Relaxed structures from a DFT study of these cases, among others:
- a top Hf atom (originally bonded to 6 F) carrying 2 CH3 (the surface has 2 F fewer) on HfF4(100)
- a top Hf atom (originally bonded to 6 F) carrying 1 CH3 (the surface has 1 F fewer) on HfF4(100)
- the reaction Hf* + 4 F* + 2 CH4(g) → Hf vacancy + HfF2(CH3)2(g) + 2 HF(g) at a top Hf atom (originally bonded to 6 F) on HfF4(100)
- the reaction Hf* + 4 F* + 2 Al(CH3)3(g) → Hf vacancy + HfF2(CH3)2(g) + 2 AlF(CH3)2(g) at a top Hf atom (originally bonded to 6 F) on HfF4(100)
- the reaction Hf* + 4 F* → Hf vacancy + HfF4(g) at a top Hf atom (originally bonded to 6 F) on HfF4(100)
- the etch reaction HfF4(s) + 2 CH4(g) → HfF2(CH3)2(g) + 2 HF(g) of bulk HfF4 (C2/c)
- the reaction Hf(CH3)* + F* + Al(CH3)3(g) → Hf(CH3)2* + AlF(CH3)2(g) at a top Hf atom (originally bonded to 6 F) on HfF4(100)
- the reaction Hf(CH3)* + F* + CH4(g) → Hf(CH3)2* + HF(g) at a top Hf atom (originally bonded to 6 F) on HfF4(100)

They can include metastable forms and reference structures, such as a clean host or a free molecule. Learned potentials proposed many of the starting structures, and made any amorphous part.

A slab (C2F126H6Hf32), relaxed in r2SCAN+rVV10 with the first 54 atoms held:
166
Lattice="12.5099 0 0 -3.1301 12.1119 0 0 0 32.5" pbc="T T F"
F 6.862 3.337 6
F -0.847 4.198 6.009
F -0.958 9.393 6
F 3.844 10.254 6.009
F 12.185 1.041 6.611
F 3.534 3.062 6.595
F 4.365 7.097 6.611
F 8.224 9.118 6.595
F 9.27 5.714 6.898
F 1.45 11.769 6.898
F 7.005 0.626 7.086
F -0.815 6.682 7.086
F 9.272 3.13 7.294
F 1.452 9.186 7.294
Hf 7.364 2.529 7.61
Hf 10.753 4.718 7.566
Hf -0.456 8.585 7.61
Hf 2.933 10.774 7.566
F 1.586 2.205 8.095
F 6.276 8.261 8.095
F 4.196 5.037 8.199
F 8.885 11.093 8.199
F 5.468 2.561 8.308
F 10.158 8.617 8.308
F 11.482 2.902 8.389
F 3.661 8.958 8.389
Hf -0.117 1.059 8.47
Hf 3.429 3.119 8.461
Hf 4.573 7.115 8.47
Hf 8.118 9.175 8.461
F 7.421 4.031 8.985
F -0.319 5.206 9.028
F -0.399 10.087 8.985
F 4.371 11.262 9.028
F 1.973 4.347 9.243
F 6.662 10.404 9.243
F 10.512 0.708 9.254
F 3.602 1.217 9.28
F 8.157 1.512 9.276
F 6.129 6.044 9.302
F 2.691 6.764 9.254
F 8.292 7.274 9.28
F 0.337 7.568 9.277
F -1.691 12.1 9.302
F 9.638 5.04 9.384
F 1.818 11.096 9.384
F 0.243 1.979 10.409
F 4.248 3.604 10.396
Hf 7.881 5.522 10.368
Hf 1.084 5.927 10.354
F 4.932 8.034 10.41
F 8.938 9.661 10.396
Hf 0.06 11.578 10.368
Hf 5.774 11.983 10.354
F 7.161 0.306 11.428
F 8.658 3.9 11.438
F 6.283 4.603 11.412
F 2.777 5.406 11.426
F -0.652 6.355 11.437
F 0.847 9.966 11.448
F -1.534 10.655 11.413
F 7.469 11.462 11.425
F 4.664 0.384 11.514
F 2.285 0.921 11.513
F 9.439 1.513 11.509
F 0.611 4.201 11.453
F 9.349 6.444 11.517
F 6.973 6.979 11.51
F 1.626 7.576 11.499
F 5.301 10.259 11.455
Hf 0.916 2.275 12.336
F 2.782 3.083 12.346
Hf 4.384 4.426 12.312
Hf 5.607 8.327 12.335
F 7.473 9.14 12.347
Hf 9.076 10.481 12.308
F 0.005 0.39 12.366
F 4.689 6.449 12.368
F 5.17 2.569 12.73
F 11.428 2.567 12.717
F 3.607 8.63 12.718
F 9.863 8.627 12.723
F 10.35 4.748 13.035
Hf 5.958 0.712 13.127
F 7.558 2.059 13.117
Hf 9.429 2.875 13.106
Hf 10.648 6.77 13.135
F -0.257 8.105 13.101
Hf 1.609 8.92 13.111
F 2.518 10.807 13.083
F 0.898 3.634 13.94
F 8.075 4.218 13.944
F 5.689 4.758 13.917
F 5.595 9.675 13.941
F -2.133 10.814 13.922
F 4.037 0.535 14.007
F 9.745 0.963 14.002
F 1.661 1.239 14.015
F 3.184 4.844 14.003
F -0.275 5.787 14.046
F 8.759 6.583 14.033
F 1.908 6.989 13.978
F 6.357 7.284 14.009
F 0.24 10.256 13.951
F 7.872 10.908 14
F 4.458 11.845 13.979
F 10.14 3.209 15.019
F 2.301 9.211 15.031
F 6.073 1.476 15.063
Hf 1.45 5.275 15.094
Hf 7.144 5.671 15.086
F -1.734 7.605 15.055
Hf 6.134 11.332 15.073
Hf -0.667 11.728 15.072
F 0.705 0.085 16.073
F 2.219 3.619 16.146
F 6.743 3.869 16.128
F 5.456 6.089 16.13
F 1.103 11.215 16.125
F 8.367 0.789 16.179
F -0.135 4.438 16.23
F 8.873 5.148 16.189
F 0.557 6.862 16.193
F 6.885 9.705 16.158
F -1.079 9.989 16.174
F 4.52 10.502 16.174
F 2.858 5.987 16.399
F 7.647 7.21 16.422
F 7.532 12.059 16.402
F 2.926 1.091 16.477
Hf 6.921 2.004 16.979
F 11.377 2.243 17.05
Hf 10.466 4.086 16.969
Hf -0.903 8.08 16.979
Hf 2.646 10.137 16.971
F 3.562 8.316 17.094
F 4.878 2.574 17.164
F 10.836 6.159 17.225
F 9.583 8.648 17.188
F 6.158 0.098 17.271
F 8.771 2.915 17.335
F 0.937 9.002 17.34
Hf 2.969 2.612 17.825
Hf 7.655 8.676 17.823
Hf 12.09 0.422 17.875
Hf 4.216 6.475 17.98
F 1.068 2.012 18.147
F 5.761 8.075 18.145
F 8.012 10.584 18.349
F 3.279 4.529 18.368
H 6.888 5.508 18.456
F -2.072 11.55 18.573
F 6.835 2.079 18.85
F 10.656 4.104 18.832
F 2.809 10.178 18.84
F -0.952 8.077 18.852
C 5.917 5.448 18.962
H 5.745 4.393 19.195
F 11.174 0.956 19.426
F 3.47 1.875 19.473
H 2.065 7.283 19.55
F 8.152 7.9 19.456
C 3.131 7.108 19.751
H 6.062 5.949 19.929
H 3.515 8.046 20.165
H 3.191 6.348 20.538

A slab (C2F126H6Hf32), relaxed in r2SCAN+rVV10 with the first 54 atoms held:
166
Lattice="12.5099 0 0 -3.1301 12.1119 0 0 0 32.5" pbc="T T F"
F 6.862 3.337 6
F -0.847 4.198 6.009
F -0.958 9.393 6
F 3.844 10.254 6.009
F 12.185 1.041 6.611
F 3.534 3.062 6.595
F 4.365 7.097 6.611
F 8.224 9.118 6.595
F 9.27 5.714 6.898
F 1.45 11.769 6.898
F 7.005 0.626 7.086
F -0.815 6.682 7.086
F 9.272 3.13 7.294
F 1.452 9.186 7.294
Hf 7.364 2.529 7.61
Hf 10.753 4.718 7.566
Hf -0.456 8.585 7.61
Hf 2.933 10.774 7.566
F 1.586 2.205 8.095
F 6.276 8.261 8.095
F 4.196 5.037 8.199
F 8.885 11.093 8.199
F 5.468 2.561 8.308
F 10.158 8.617 8.308
F 11.482 2.902 8.389
F 3.661 8.958 8.389
Hf -0.117 1.059 8.47
Hf 3.429 3.119 8.461
Hf 4.573 7.115 8.47
Hf 8.118 9.175 8.461
F 7.421 4.031 8.985
F -0.319 5.206 9.028
F -0.399 10.087 8.985
F 4.371 11.262 9.028
F 1.973 4.347 9.243
F 6.662 10.404 9.243
F 10.512 0.708 9.254
F 3.602 1.217 9.28
F 8.157 1.512 9.276
F 6.129 6.044 9.302
F 2.691 6.764 9.254
F 8.292 7.274 9.28
F 0.337 7.568 9.277
F -1.691 12.1 9.302
F 9.638 5.04 9.384
F 1.818 11.096 9.384
F 0.243 1.979 10.409
F 4.248 3.604 10.396
Hf 7.881 5.522 10.368
Hf 1.084 5.927 10.354
F 4.932 8.034 10.41
F 8.938 9.661 10.396
Hf 0.06 11.578 10.368
Hf 5.774 11.983 10.354
F 7.152 0.316 11.408
F 0.612 4.2 11.446
F 6.288 4.604 11.404
F 2.781 5.404 11.413
F -0.66 6.359 11.418
F -1.538 10.647 11.416
F 7.464 11.46 11.432
F 4.661 0.398 11.498
F 2.282 0.906 11.536
F 9.434 1.518 11.506
F 8.664 3.909 11.456
F 9.352 6.435 11.523
F 6.977 6.988 11.501
F 1.625 7.572 11.511
F 0.845 9.974 11.46
F 5.299 10.264 11.466
Hf 0.916 2.272 12.343
F 2.786 3.072 12.347
Hf 4.383 4.43 12.301
Hf 5.607 8.328 12.331
Hf 9.078 10.478 12.315
F -0.001 0.383 12.36
F 4.691 6.454 12.357
F 7.471 9.147 12.353
F 5.169 2.574 12.721
F 11.425 2.563 12.709
F 3.612 8.649 12.72
F 9.854 8.622 12.75
Hf 5.944 0.718 13.108
F 7.555 2.059 13.117
Hf 9.433 2.872 13.112
F 10.362 4.743 13.07
Hf 10.669 6.761 13.129
F -0.266 8.128 13.084
Hf 1.611 8.92 13.127
F 2.495 10.819 13.087
F 0.905 3.627 13.918
F 5.713 4.756 13.892
F -2.132 10.812 13.938
F 4.472 11.821 13.893
F 3.988 0.532 13.984
F 9.746 0.966 13.979
F 8.098 4.194 13.985
F 3.198 4.876 13.963
F -0.207 5.805 13.978
F 8.765 6.573 14.028
F 1.929 7.028 14.005
F 6.369 7.279 13.987
F 5.614 9.65 13.973
F 0.248 10.247 13.998
F 7.864 10.919 14.019
F 1.578 1.213 14.069
F 6.041 1.426 15.034
F 10.173 3.18 15.042
F 2.313 9.247 15.046
Hf 6.089 11.36 15.038
Hf 1.487 5.262 15.106
Hf 7.147 5.671 15.068
F -1.697 7.535 15.067
Hf -0.664 11.73 15.097
F 2.282 3.61 16.047
F 8.28 0.799 16.1
F 6.727 3.895 16.136
F -0.181 4.453 16.139
F 5.459 6.11 16.083
F 4.508 10.502 16.146
F 8.882 5.198 16.206
F 0.576 6.829 16.209
F -1.05 9.939 16.19
F 1.085 11.25 16.185
F -2.463 11.97 16.213
F 6.914 9.849 16.252
F 10.576 0.106 16.379
F 2.876 6.003 16.388
F 7.617 7.256 16.378
F 2.789 1.132 16.461
Hf 6.842 2.017 16.984
Hf 10.455 4.121 16.962
Hf -0.858 8.046 16.981
Hf 2.654 10.137 16.992
F 11.564 2.309 17.116
F 4.846 2.472 17.136
F 3.573 8.316 17.119
F 9.611 8.518 17.131
F 8.79 2.89 17.243
F 6.183 0.078 17.315
F 10.872 6.139 17.316
F 0.965 8.981 17.347
Hf 11.974 0.491 17.813
Hf 7.706 8.696 17.776
Hf 2.833 2.668 17.905
Hf 4.314 6.483 17.971
F 5.8 8.207 18.107
F 3.708 4.511 18.199
F 8.461 10.594 18.204
F 1.241 1.079 18.439
H 7.096 5.739 18.397
F 1.281 3.621 18.486
F 10.538 4.038 18.828
F 6.891 2.128 18.852
C 6.143 5.656 18.939
F -0.976 8.188 18.851
F 2.808 10.156 18.864
H 6.037 4.601 19.207
F 10.965 0.773 19.37
F 3.561 1.955 19.487
H 2.111 7.041 19.549
F 8.15 8.184 19.522
C 3.189 7.001 19.755
H 6.295 6.198 19.882
H 3.458 7.98 20.165
H 3.334 6.255 20.544

A slab (C2F126H6Hf32), relaxed in r2SCAN+rVV10 with the first 54 atoms held:
166
Lattice="12.5099 0 0 -3.1301 12.1119 0 0 0 32.5" pbc="T T F"
F 6.862 3.337 6
F -0.847 4.198 6.009
F -0.958 9.393 6
F 3.844 10.254 6.009
F 12.185 1.041 6.611
F 3.534 3.062 6.595
F 4.365 7.097 6.611
F 8.224 9.118 6.595
F 9.27 5.714 6.898
F 1.45 11.769 6.898
F 7.005 0.626 7.086
F -0.815 6.682 7.086
F 9.272 3.13 7.294
F 1.452 9.186 7.294
Hf 7.364 2.529 7.61
Hf 10.753 4.718 7.566
Hf -0.456 8.585 7.61
Hf 2.933 10.774 7.566
F 1.586 2.205 8.095
F 6.276 8.261 8.095
F 4.196 5.037 8.199
F 8.885 11.093 8.199
F 5.468 2.561 8.308
F 10.158 8.617 8.308
F 11.482 2.902 8.389
F 3.661 8.958 8.389
Hf -0.117 1.059 8.47
Hf 3.429 3.119 8.461
Hf 4.573 7.115 8.47
Hf 8.118 9.175 8.461
F 7.421 4.031 8.985
F -0.319 5.206 9.028
F -0.399 10.087 8.985
F 4.371 11.262 9.028
F 1.973 4.347 9.243
F 6.662 10.404 9.243
F 10.512 0.708 9.254
F 3.602 1.217 9.28
F 8.157 1.512 9.276
F 6.129 6.044 9.302
F 2.691 6.764 9.254
F 8.292 7.274 9.28
F 0.337 7.568 9.277
F -1.691 12.1 9.302
F 9.638 5.04 9.384
F 1.818 11.096 9.384
F 0.243 1.979 10.409
F 4.248 3.604 10.396
Hf 7.881 5.522 10.368
Hf 1.084 5.927 10.354
F 4.932 8.034 10.41
F 8.938 9.661 10.396
Hf 0.06 11.578 10.368
Hf 5.774 11.983 10.354
F 7.152 0.315 11.408
F 0.612 4.201 11.447
F 6.288 4.604 11.404
F 2.781 5.404 11.413
F -0.661 6.361 11.419
F -1.538 10.647 11.416
F 7.464 11.459 11.432
F 4.66 0.398 11.499
F 2.282 0.906 11.535
F 9.434 1.518 11.505
F 8.664 3.909 11.457
F 9.352 6.435 11.523
F 6.977 6.987 11.501
F 1.624 7.572 11.511
F 0.845 9.973 11.458
F 5.299 10.264 11.466
Hf 0.916 2.271 12.342
F 2.786 3.073 12.346
Hf 4.384 4.43 12.301
Hf 5.607 8.328 12.332
Hf 9.078 10.478 12.315
F -0.001 0.383 12.359
F 4.691 6.454 12.357
F 7.472 9.146 12.354
F 5.169 2.574 12.72
F 11.425 2.564 12.709
F 3.613 8.649 12.719
F 9.854 8.621 12.75
Hf 5.944 0.718 13.108
F 7.555 2.059 13.114
Hf 9.432 2.872 13.112
F 10.361 4.743 13.072
Hf 10.669 6.761 13.129
F -0.265 8.128 13.089
Hf 1.611 8.921 13.125
F 2.497 10.819 13.084
F 0.906 3.626 13.918
F 5.713 4.756 13.893
F -2.134 10.812 13.938
F 4.47 11.822 13.897
F 3.991 0.535 13.987
F 9.744 0.965 13.979
F 8.098 4.191 13.989
F 3.199 4.876 13.962
F -0.204 5.804 13.973
F 8.762 6.573 14.026
F 1.932 7.029 14.004
F 6.367 7.28 13.989
F 5.613 9.651 13.973
F 0.249 10.252 13.991
F 7.863 10.919 14.018
F 1.578 1.212 14.068
F 6.044 1.43 15.034
F 10.175 3.178 15.042
F 2.311 9.249 15.046
Hf 6.089 11.359 15.039
Hf 1.487 5.263 15.102
Hf 7.146 5.67 15.071
F -1.699 7.528 15.068
Hf -0.665 11.729 15.096
F 2.283 3.611 16.046
F 8.282 0.8 16.104
F 6.728 3.898 16.143
F -0.181 4.454 16.135
F 5.459 6.11 16.088
F 4.509 10.503 16.147
F 8.886 5.197 16.205
F 0.576 6.83 16.206
F -1.047 9.935 16.182
F 1.084 11.25 16.186
F -2.461 11.965 16.215
F 6.915 9.846 16.25
F 10.578 0.104 16.377
F 2.875 6.005 16.384
F 7.619 7.252 16.384
F 2.787 1.132 16.46
Hf 6.844 2.018 16.985
Hf 10.46 4.119 16.96
Hf -0.858 8.045 16.981
Hf 2.653 10.138 16.992
F 11.571 2.305 17.106
F 4.847 2.473 17.138
F 3.576 8.319 17.117
F 9.612 8.521 17.129
F 8.792 2.892 17.247
F 6.182 0.079 17.314
F 10.874 6.138 17.319
F 0.966 8.981 17.347
Hf 11.973 0.491 17.813
Hf 7.707 8.695 17.778
Hf 2.831 2.666 17.903
Hf 4.308 6.484 17.97
F 5.802 8.208 18.111
F 3.703 4.512 18.197
F 8.457 10.594 18.211
F 1.241 1.072 18.441
H 7.083 5.726 18.429
F 1.275 3.613 18.483
F 10.562 4.03 18.825
F 6.894 2.128 18.853
F -0.973 8.19 18.851
F 2.809 10.158 18.864
C 6.123 5.658 18.959
H 6.004 4.607 19.239
F 10.953 0.783 19.36
F 3.56 1.954 19.485
H 2.08 7.027 19.53
F 8.163 8.167 19.515
C 3.158 6.998 19.742
H 6.265 6.211 19.897
H 3.414 7.98 20.153
H 3.304 6.254 20.534

A slab (C2F126H6Hf32), relaxed in r2SCAN+rVV10 with the first 54 atoms held:
166
Lattice="12.5099 0 0 -3.1301 12.1119 0 0 0 32.5" pbc="T T F"
F 6.862 3.337 6
F -0.847 4.198 6.009
F -0.958 9.393 6
F 3.844 10.254 6.009
F 12.185 1.041 6.611
F 3.534 3.062 6.595
F 4.365 7.097 6.611
F 8.224 9.118 6.595
F 9.27 5.714 6.898
F 1.45 11.769 6.898
F 7.005 0.626 7.086
F -0.815 6.682 7.086
F 9.272 3.13 7.294
F 1.452 9.186 7.294
Hf 7.364 2.529 7.61
Hf 10.753 4.718 7.566
Hf -0.456 8.585 7.61
Hf 2.933 10.774 7.566
F 1.586 2.205 8.095
F 6.276 8.261 8.095
F 4.196 5.037 8.199
F 8.885 11.093 8.199
F 5.468 2.561 8.308
F 10.158 8.617 8.308
F 11.482 2.902 8.389
F 3.661 8.958 8.389
Hf -0.117 1.059 8.47
Hf 3.429 3.119 8.461
Hf 4.573 7.115 8.47
Hf 8.118 9.175 8.461
F 7.421 4.031 8.985
F -0.319 5.206 9.028
F -0.399 10.087 8.985
F 4.371 11.262 9.028
F 1.973 4.347 9.243
F 6.662 10.404 9.243
F 10.512 0.708 9.254
F 3.602 1.217 9.28
F 8.157 1.512 9.276
F 6.129 6.044 9.302
F 2.691 6.764 9.254
F 8.292 7.274 9.28
F 0.337 7.568 9.277
F -1.691 12.1 9.302
F 9.638 5.04 9.384
F 1.818 11.096 9.384
F 0.243 1.979 10.409
F 4.248 3.604 10.396
Hf 7.881 5.522 10.368
Hf 1.084 5.927 10.354
F 4.932 8.034 10.41
F 8.938 9.661 10.396
Hf 0.06 11.578 10.368
Hf 5.774 11.983 10.354
F 7.151 0.321 11.41
F 6.285 4.605 11.414
F 2.785 5.404 11.409
F -0.674 6.343 11.401
F -1.533 10.645 11.408
F 7.474 11.461 11.41
F 4.671 0.396 11.494
F 2.286 0.907 11.528
F 9.415 1.506 11.534
F 8.655 3.905 11.453
F 0.615 4.202 11.453
F 9.331 6.445 11.531
F 6.972 6.984 11.513
F 1.636 7.576 11.499
F 0.851 9.992 11.485
F 5.302 10.264 11.459
F 0.007 0.386 12.35
Hf 0.909 2.268 12.336
F 2.777 3.071 12.342
Hf 4.381 4.426 12.309
Hf 5.609 8.327 12.335
Hf 9.082 10.482 12.304
F 4.689 6.452 12.367
F 7.474 9.147 12.362
F 5.16 2.569 12.75
F 11.411 2.571 12.704
F 3.613 8.646 12.703
F 9.846 8.629 12.737
F -0.265 8.127 13.004
Hf 5.957 0.707 13.108
Hf 9.418 2.893 13.13
F 10.342 4.758 13.054
Hf 10.657 6.775 13.116
Hf 1.62 8.907 13.133
F 2.5 10.812 13.118
F 7.544 2.079 13.151
F 3.978 0.496 13.946
F 0.875 3.6 13.928
F 5.683 4.769 13.924
F 3.159 4.868 13.948
F -2.098 10.805 13.925
F 4.508 11.824 13.878
F 9.761 1.009 14.029
F 1.595 1.216 14.049
F 8.085 4.249 13.994
F -0.229 5.791 13.954
F 1.891 7.024 13.996
F 6.336 7.276 14.034
F 5.614 9.657 13.952
F 7.883 10.987 13.962
F 8.781 6.607 14.114
F 0.274 10.165 14.088
F -1.617 7.606 15.004
Hf 6.129 11.349 15.04
F 6.034 1.35 15.052
F 10.15 3.246 15.055
Hf 1.436 5.24 15.079
Hf 7.101 5.689 15.134
F 2.428 9.209 15.056
Hf -0.649 11.734 15.084
F 8.293 0.794 16.095
F 2.265 3.62 16.068
F 6.734 3.836 16.113
F -0.206 4.446 16.148
F 7.092 9.81 16.059
F 5.425 5.98 16.221
F 0.549 6.799 16.201
F 4.577 10.484 16.16
F 1.181 11.275 16.152
F -2.472 12.063 16.151
F 8.805 5.227 16.299
F 2.857 6.033 16.287
F -1.008 10.053 16.281
F 2.819 1.115 16.441
F 10.554 0.075 16.457
F 7.44 7.268 16.531
Hf -0.863 8.089 16.943
F 9.64 8.575 16.925
Hf 6.865 1.992 16.986
Hf 10.426 4.159 16.982
Hf 2.7 10.153 16.976
F 11.526 2.337 17.142
F 4.856 2.394 17.103
F 3.766 8.33 17.238
F 1.025 8.949 17.24
F 8.803 2.884 17.268
F 10.848 6.184 17.276
F 6.255 0.047 17.388
Hf 12.008 0.519 17.805
Hf 7.778 8.805 17.804
Hf 2.874 2.632 17.894
Hf 4.02 6.462 18.008
F 3.876 4.441 18.151
F 8.74 10.617 18.183
F 1.28 1.154 18.402
F 1.422 3.701 18.537
F 6.141 9.471 18.517
F 6.862 2.22 18.846
F 10.546 4.1 18.847
H 6.79 6.04 18.849
F -0.978 8.261 18.807
F 2.703 10.099 18.852
C 5.834 6.412 19.228
H 1.539 6.998 19.221
F 8.474 7.94 19.321
F 11.055 0.749 19.403
F 3.609 1.934 19.479
C 2.559 6.801 19.57
H 6.024 7.295 19.844
H 5.509 5.64 19.948
H 2.863 7.69 20.138
H 2.496 5.963 20.272
